Relaxed structures: In0.5Ga0.5Sb/InSb on In0.8125Al0.1875Sb(001)

Each layer is strained to the substrate's lattice, and an alloy is one quasirandom cell.

Bulk In0.5Ga0.5Sb, strained in its (001) plane (In0.5Ga0.5Sb), relaxed in r2SCAN+rVV10:
{"group": "C2", "cell": {"a": 12.918, "b": 12.918, "c": 12.341, "beta": 90.0}, "sites": [["Ga", "4c", 0.1205, 0.6249, 0.8706], ["Ga", "4c", 0.1217, 0.6251, 0.3792], ["Ga", "4c", 0.125, 0.8709, 0.6218], ["Ga", "4c", 0.1251, 0.3791, 0.6198], ["In", "4c", 0.1252, 0.3787, 0.1288], ["In", "4c", 0.1252, 0.8713, 0.1291], ["In", "4c", 0.1284, 0.125, 0.3787], ["In", "4c", 0.1293, 0.125, 0.8711], ["Sb", "2a", 0, 0.2497, 0], ["Sb", "2a", 0, 0.7388, 0], ["Sb", "2b", 0, 0.2613, 0.5], ["Sb", "2b", 0, 0.7497, 0.5], ["Sb", "4c", 0.0052, 0.5055, 0.7415], ["Sb", "4c", 0.006, 0.9942, 0.7417], ["Sb", "4c", 0.2386, 0.7499, 0.7503], ["Sb", "4c", 0.2439, 0.5058, 0.9908], ["Sb", "4c", 0.2449, 0.4944, 0.4917], ["Sb", "4c", 0.2498, 0.2504, 0.7329]]}

A superlattice of the two layers (12 Ga, 36 In and 48 Sb atoms), relaxed in r2SCAN:
96
Lattice="9.1344 0 0 0 9.1344 0 0 0 38.3135" pbc="T T T"
Ga 4.581 4.58 0.672
Ga 9.113 4.587 0.672
Ga 4.587 9.113 0.691
In 9.117 9.121 0.726
Sb 2.282 4.57 2.086
Sb 2.399 0.001 2.206
Sb 6.844 4.641 2.158
Sb 6.737 9.047 2.277
Ga 6.804 6.804 3.744
In 2.329 2.326 3.79
In 6.812 2.315 3.793
In 2.317 6.812 3.789
Sb 9.015 6.847 5.249
Sb 0.004 2.278 5.374
Sb 4.677 6.748 5.369
Sb 4.571 2.394 5.495
Ga 4.614 4.612 6.971
In 9.101 4.604 6.955
In 4.606 9.101 6.969
In 9.09 9.09 6.963
Sb 2.389 4.671 8.449
Sb 6.755 4.572 8.563
Sb 2.28 9.024 8.56
Sb 6.848 0.006 8.675
In 2.316 2.316 10.045
Ga 2.324 6.809 10.039
Ga 6.811 2.326 10.069
Ga 6.82 6.819 10.053
Sb 0.005 6.747 11.435
Sb 9.032 2.399 11.541
Sb 4.572 6.846 11.548
Sb 4.665 2.284 11.653
Ga 9.096 4.613 13.034
In 9.104 9.104 13.01
Ga 4.598 4.602 13.052
Ga 4.609 9.095 13.053
Sb 2.277 4.572 14.433
Sb 2.374 0.001 14.504
Sb 6.85 4.674 14.551
Sb 6.772 9.027 14.62
In 2.303 2.308 16.114
In 6.834 2.302 16.121
In 2.297 6.832 16.119
Ga 6.83 6.831 16.143
Sb 0.003 2.282 17.737
Sb 4.654 6.828 17.696
Sb 9.042 6.851 17.657
Sb 4.566 2.305 17.778
In 9.116 4.589 19.35
In 4.584 4.591 19.407
In 4.584 9.111 19.359
In 9.116 9.111 19.353
Sb 2.268 4.589 21.004
Sb 6.865 4.569 21.043
Sb 2.281 9.111 20.989
Sb 6.852 9.132 21.028
In 2.279 2.279 22.629
In 6.854 2.279 22.677
In 2.279 6.854 22.674
In 6.855 6.854 22.681
Sb 0.012 2.281 24.309
Sb 4.554 2.283 24.302
Sb 0.002 6.853 24.327
Sb 4.565 6.85 24.319
In 0.003 0.005 25.966
In 4.564 0.004 25.962
In 0.003 4.562 25.965
In 4.564 4.563 25.963
Sb 2.283 0 27.614
Sb 6.851 0.002 27.609
Sb 2.284 4.566 27.618
Sb 6.85 4.565 27.613
In 2.281 2.281 29.263
In 6.853 2.281 29.262
In 2.281 6.853 29.263
In 6.853 6.854 29.263
Sb 0 2.281 30.915
Sb 4.567 2.272 30.904
Sb 0.002 6.853 30.921
Sb 4.565 6.862 30.91
In 4.563 4.563 32.532
In 0.004 0.003 32.574
In 4.563 0.003 32.575
In 0.005 4.564 32.567
Sb 2.283 0.013 34.237
Sb 6.851 0.003 34.22
Sb 2.303 4.553 34.202
Sb 6.833 4.564 34.185
In 2.303 6.835 35.845
In 6.832 6.835 35.843
In 2.304 2.299 35.898
In 6.832 2.299 35.852
Sb 9.113 2.37 37.5
Sb 9.133 6.77 37.461
Sb 4.569 6.851 37.528
Sb 4.591 2.276 37.567
